Relaxed structures: P42/mnm MgF2(101) on Cmc21 Gd3GaO6(110)

3 cells of MgF2(101) on 2 of Gd3GaO6(110), with [10-1] along [001]; the film is strained by +3.8% and −0.9% in the plane and −1.1% along its normal. The learned potential PET-MAD placed the film on the substrate, for up to three pairs of terminations. DFT then relaxed up to 6 Å on each side of the interface, with the rest of the substrate held and the rest of the film rigid, and the same atoms of each slab alone.

The interface (96 F, 12 Ga, 36 Gd, 48 Mg and 72 O atoms), relaxed in r2SCAN+rVV10:
264
Lattice="5.4484 0 0 0 14.2815 0 0 0 53.76" pbc="T T F"
O 1.18 6.855 6.699
O 1.18 13.996 6.699
O 1.304 2.862 6.949
O 1.304 10.003 6.949
Gd 0.459 4.82 6.976
Gd 0.459 11.961 6.976
Ga 0.491 1.279 7.43
Ga 0.491 8.42 7.43
O 4.146 1.398 7.749
O 4.146 8.539 7.749
O 4.213 4.799 8.22
O 4.213 11.94 8.22
Gd 2.949 6.745 8.325
Gd 2.949 13.886 8.325
O 1.555 4.996 8.784
O 1.555 12.137 8.784
Gd 2.767 3.044 8.855
Gd 2.767 10.184 8.855
O 1.464 1.11 9.1
O 1.464 8.251 9.1
O 4.154 6.877 10.206
O 4.154 14.018 10.206
Gd 0.008 4.856 10.386
Gd 0.008 11.997 10.386
O 4.22 2.964 10.589
O 4.22 10.104 10.589
O 1.492 3.222 10.876
O 1.492 10.363 10.876
Gd 0.26 1.367 10.988
Gd 0.26 8.508 10.988
O 1.312 6.468 11.597
O 1.312 13.609 11.597
Ga 3.138 6.652 11.735
Ga 3.138 13.793 11.735
O 4.097 5.167 12.346
O 4.097 12.308 12.346
Gd 2.968 3.183 12.467
Gd 2.968 10.324 12.467
O 3.892 0.855 12.807
O 3.892 7.995 12.807
O 1.168 1.53 13.345
O 1.168 8.67 13.345
Gd 0.243 6.341 13.685
Gd 0.243 13.482 13.685
O 1.372 4.358 13.806
O 1.372 11.499 13.806
Ga 0.413 2.873 14.417
Ga 0.413 10.013 14.417
O 4.043 3.081 14.583
O 4.043 10.222 14.583
Gd 2.968 1.04 15.153
Gd 2.968 8.181 15.153
O 4.209 6.309 15.335
O 4.209 13.449 15.335
O 1.485 6.579 15.551
O 1.485 13.72 15.551
Gd 2.716 4.657 15.841
Gd 2.716 11.798 15.841
O 1.372 2.607 16.001
O 1.372 9.748 16.001
O 4.097 1.363 17.114
O 4.097 8.504 17.114
Gd 5.44 6.453 17.274
Gd 5.44 13.594 17.274
O 4.209 4.531 17.563
O 4.209 11.672 17.563
O 1.485 4.802 17.779
O 1.485 11.943 17.779
Gd 0.243 2.929 17.962
Gd 0.243 10.07 17.962
O 1.318 0.888 18.531
O 1.318 8.029 18.531
Ga 3.138 1.097 18.698
Ga 3.138 8.238 18.698
O 4.097 6.752 19.308
O 4.097 13.893 19.308
Gd 2.968 4.769 19.429
Gd 2.968 11.91 19.429
O 3.892 2.44 19.769
O 3.892 9.581 19.769
O 1.168 3.115 20.308
O 1.168 10.256 20.308
Gd 0.243 0.786 20.648
Gd 0.243 7.927 20.648
O 1.372 5.944 20.769
O 1.372 13.084 20.769
Ga 0.402 11.592 21.349
Ga 0.418 4.472 21.367
O 4.054 4.695 21.535
O 4.035 11.772 21.567
Gd 2.974 2.634 22.07
Gd 2.975 9.745 22.224
O 4.194 0.775 22.26
O 4.242 7.891 22.332
O 1.49 1.036 22.498
O 1.501 8.105 22.585
Gd 2.683 13.391 22.738
O 1.388 4.232 22.945
Gd 2.769 6.229 22.854
O 1.335 11.322 22.928
O 4.136 3.021 23.983
Gd 5.436 0.928 24.223
O 4.08 9.907 24.239
Gd 0.095 8.083 24.335
O 4.225 13.269 24.331
O 4.312 6.156 24.548
Gd 0.118 11.531 24.847
O 1.412 13.474 24.767
Gd 0.276 4.388 24.9
O 1.565 6.306 25.003
O 1.361 9.705 25.442
O 1.384 2.514 25.529
Ga 3.19 2.702 25.599
Ga 3.11 9.866 25.949
O 4.051 1.174 26.022
Gd 3.014 13.584 26.14
Gd 3.225 6.271 26.409
O 3.733 11.549 26.477
O 3.974 4.051 26.601
O 3.931 8.333 26.683
F 5.228 0.216 28.224
F 2.139 5.122 28.152
F 4.9 5.781 28.203
F 2.326 9.731 28.262
F 2.451 14.23 28.314
F 5.108 10.318 28.403
Mg 3.882 4.016 28.621
Mg 3.962 8.84 28.708
Mg 1.135 1.396 28.866
Mg 1.023 6.358 29.106
Mg 1.211 10.959 29.124
Mg 4.005 13.361 29.139
F 2.769 2.467 29.43
F 0.065 3.014 29.43
F 2.774 7.256 29.541
F 0.083 7.912 29.639
F 2.84 11.955 29.733
F 0.188 12.502 29.8
F 3.996 4.816 30.552
F 1.302 0.677 30.7
F 1.265 5.414 30.749
F 3.976 9.569 30.736
F 4.063 0.105 30.772
F 1.3 10.169 30.877
Mg 0.142 3.91 31.348
Mg 2.91 1.607 31.362
Mg 2.935 6.328 31.363
Mg 0.137 8.707 31.448
Mg 2.944 11.04 31.484
Mg 0.235 13.467 31.494
F 4.521 2.463 32.122
F 1.786 3.043 32.105
F 4.535 7.184 32.141
F 1.792 7.772 32.152
F 4.54 11.993 32.196
F 1.837 12.556 32.194
F 0.278 0.096 33.22
F 2.979 0.675 33.173
F 0.244 4.812 33.171
F 2.999 5.39 33.151
F 0.24 9.572 33.234
F 2.995 10.164 33.239
Mg 4.604 1.552 33.932
Mg 1.879 3.932 33.931
Mg 4.604 6.313 33.932
Mg 1.879 8.693 33.931
Mg 4.604 11.073 33.932
Mg 1.879 13.453 33.931
F 0.744 2.477 34.68
F 3.47 3.004 34.68
F 0.744 7.237 34.68
F 3.47 7.765 34.68
F 0.744 11.998 34.68
F 3.47 12.525 34.68
F 1.941 0.099 35.682
F 4.67 0.627 35.684
F 1.941 4.859 35.682
F 4.67 5.387 35.684
F 1.941 9.62 35.682
F 4.67 10.148 35.684
Mg 0.809 1.552 36.432
Mg 3.532 3.932 36.43
Mg 0.809 6.313 36.432
Mg 3.532 8.693 36.43
Mg 0.809 11.073 36.432
Mg 3.532 13.453 36.43
F 2.397 2.477 37.179
F 5.123 3.004 37.179
F 2.397 7.237 37.179
F 5.123 7.765 37.179
F 2.397 11.998 37.179
F 5.123 12.525 37.179
F 3.594 0.099 38.181
F 0.874 0.627 38.183
F 3.594 4.859 38.181
F 0.874 5.387 38.183
F 3.594 9.62 38.181
F 0.874 10.148 38.183
Mg 2.461 1.552 38.931
Mg 5.185 3.932 38.929
Mg 2.461 6.313 38.931
Mg 5.185 8.693 38.929
Mg 2.461 11.073 38.931
Mg 5.185 13.453 38.929
F 4.05 2.477 39.678
F 1.328 3.004 39.678
F 4.05 7.237 39.678
F 1.328 7.765 39.678
F 4.05 11.998 39.678
F 1.328 12.525 39.678
F 5.247 0.099 40.681
F 2.527 0.627 40.682
F 5.247 4.859 40.681
F 2.527 5.387 40.682
F 5.247 9.62 40.681
F 2.527 10.148 40.682
Mg 4.114 1.552 41.43
Mg 1.389 3.932 41.428
Mg 4.114 6.313 41.43
Mg 1.389 8.693 41.428
Mg 4.114 11.073 41.43
Mg 1.389 13.453 41.428
F 0.254 2.477 42.177
F 2.981 3.004 42.177
F 0.254 7.237 42.177
F 2.981 7.765 42.177
F 0.254 11.998 42.177
F 2.981 12.525 42.177
F 1.451 0.079 43.202
F 4.173 0.642 43.203
F 1.451 4.84 43.202
F 4.173 5.403 43.203
F 1.451 9.6 43.202
F 4.173 10.163 43.203
Mg 0.336 1.53 43.941
Mg 3.06 3.949 43.942
Mg 0.336 6.291 43.941
Mg 3.06 8.71 43.942
Mg 0.336 11.051 43.941
Mg 3.06 13.47 43.942
F 1.945 2.462 44.621
F 4.671 3.017 44.622
F 1.945 7.222 44.621
F 4.671 7.777 44.622
F 1.945 11.983 44.621
F 4.671 12.537 44.622
F 3.165 0.089 45.776
F 0.441 0.633 45.776
F 3.165 4.849 45.776
F 0.441 5.393 45.776
F 3.165 9.61 45.776
F 0.441 10.154 45.776
Mg 2.084 1.68 46.403
Mg 4.809 3.799 46.401
Mg 2.084 6.441 46.403
Mg 4.809 8.559 46.401
Mg 2.084 11.201 46.403
Mg 4.809 13.319 46.401
F 3.605 2.51 47.159
F 0.883 2.972 47.161
F 3.605 7.27 47.159
F 0.883 7.733 47.161
F 3.605 12.031 47.159
F 0.883 12.493 47.161

The strained slab of P42/mnm MgF2(101) alone (96 F and 48 Mg atoms), relaxed in r2SCAN+rVV10:
144
Lattice="5.4484 0 0 0 14.2815 0 0 0 32" pbc="T T F"
F 2.34 0.118 6.529
F 5.064 0.597 6.529
F 2.34 4.878 6.529
F 5.064 5.357 6.529
F 2.34 9.639 6.529
F 5.064 10.118 6.529
Mg 1.145 1.415 7.272
Mg 3.869 4.059 7.272
Mg 1.145 6.176 7.272
Mg 3.869 8.82 7.272
Mg 1.145 10.936 7.273
Mg 3.869 13.58 7.272
F 2.792 2.466 7.902
F 0.068 3.008 7.902
F 2.792 7.227 7.902
F 0.068 7.769 7.902
F 2.793 11.987 7.902
F 0.068 12.528 7.903
F 4.011 0.074 9.059
F 1.287 0.639 9.059
F 4.01 4.834 9.06
F 1.287 5.399 9.059
F 4.011 9.595 9.059
F 1.286 10.161 9.06
Mg 2.904 1.569 9.729
Mg 0.179 3.904 9.728
Mg 2.904 6.33 9.729
Mg 0.179 8.665 9.728
Mg 2.904 11.09 9.729
Mg 0.179 13.425 9.728
F 4.519 2.45 10.469
F 1.795 3.025 10.468
F 4.519 7.21 10.468
F 1.795 7.785 10.468
F 4.519 11.97 10.468
F 1.795 12.545 10.468
F 0.24 0.06 11.507
F 2.966 0.652 11.507
F 0.24 4.821 11.507
F 2.966 5.412 11.506
F 0.241 9.582 11.506
F 2.965 10.174 11.507
Mg 4.586 1.547 12.245
Mg 1.861 3.927 12.244
Mg 4.586 6.308 12.245
Mg 1.861 8.688 12.244
Mg 4.586 11.068 12.245
Mg 1.861 13.448 12.244
F 0.726 2.472 12.992
F 3.452 2.999 12.993
F 0.726 7.232 12.992
F 3.452 7.76 12.993
F 0.726 11.993 12.992
F 3.452 12.52 12.993
F 1.922 0.094 13.995
F 4.651 0.622 13.997
F 1.922 4.854 13.995
F 4.651 5.382 13.997
F 1.922 9.615 13.995
F 4.651 10.143 13.997
Mg 0.79 1.547 14.744
Mg 3.513 3.927 14.743
Mg 0.79 6.308 14.744
Mg 3.513 8.688 14.743
Mg 0.79 11.068 14.744
Mg 3.513 13.448 14.743
F 2.378 2.472 15.492
F 5.105 2.999 15.492
F 2.378 7.232 15.492
F 5.105 7.76 15.492
F 2.378 11.993 15.492
F 5.105 12.52 15.492
F 3.575 0.094 16.494
F 0.856 0.622 16.496
F 3.575 4.854 16.494
F 0.856 5.382 16.496
F 3.575 9.615 16.494
F 0.856 10.143 16.496
Mg 2.443 1.547 17.244
Mg 5.166 3.927 17.242
Mg 2.443 6.308 17.244
Mg 5.166 8.688 17.242
Mg 2.443 11.068 17.244
Mg 5.166 13.448 17.242
F 4.032 2.472 17.991
F 1.309 2.999 17.991
F 4.032 7.232 17.991
F 1.309 7.76 17.991
F 4.032 11.993 17.991
F 1.309 12.52 17.991
F 5.228 0.094 18.993
F 2.509 0.622 18.995
F 5.228 4.854 18.993
F 2.509 5.382 18.995
F 5.228 9.615 18.993
F 2.509 10.143 18.995
Mg 4.096 1.547 19.743
Mg 1.371 3.927 19.741
Mg 4.096 6.308 19.743
Mg 1.371 8.688 19.741
Mg 4.096 11.068 19.743
Mg 1.371 13.448 19.741
F 0.236 2.472 20.49
F 2.962 2.999 20.49
F 0.236 7.232 20.49
F 2.962 7.76 20.49
F 0.236 11.993 20.49
F 2.962 12.52 20.49
F 1.432 0.074 21.515
F 4.155 0.637 21.516
F 1.432 4.835 21.515
F 4.155 5.398 21.516
F 1.432 9.595 21.515
F 4.155 10.158 21.516
Mg 0.318 1.525 22.254
Mg 3.042 3.944 22.255
Mg 0.318 6.286 22.254
Mg 3.042 8.705 22.255
Mg 0.318 11.046 22.254
Mg 3.042 13.465 22.255
F 1.927 2.457 22.934
F 4.652 3.011 22.934
F 1.927 7.217 22.934
F 4.652 7.772 22.934
F 1.927 11.978 22.934
F 4.652 12.533 22.934
F 3.146 0.084 24.088
F 0.422 0.628 24.089
F 3.146 4.844 24.088
F 0.422 5.388 24.089
F 3.146 9.605 24.088
F 0.422 10.149 24.089
Mg 2.065 1.675 24.716
Mg 4.791 3.794 24.714
Mg 2.065 6.436 24.716
Mg 4.791 8.554 24.714
Mg 2.065 11.196 24.716
Mg 4.791 13.315 24.714
F 3.586 2.505 25.472
F 0.864 2.967 25.474
F 3.586 7.265 25.472
F 0.864 7.728 25.474
F 3.586 12.026 25.472
F 0.864 12.488 25.474
